Relaxed crystal structures

LuVB4 (P6/mmm), relaxed in r2SCAN:
{"group": "P6/mmm", "cell": {"a": 3.066, "c": 6.8}, "sites": [["Lu", "1a", 0, 0, 0], ["V", "1b", 0, 0, 0.5], ["B", "4h", "1/3", "2/3", 0.2777]]}

LuVB4 (P6/mmm), relaxed in r2SCAN:
{"group": "P6/mmm", "cell": {"a": 3.088, "c": 13.467}, "sites": [["Lu", "2e", 0, 0, 0.1402], ["V", "2e", 0, 0, 0.3923], ["B", "2c", "1/3", "2/3", 0], ["B", "4h", "1/3", "2/3", 0.2781], ["B", "2d", "1/3", "2/3", 0.5]]}
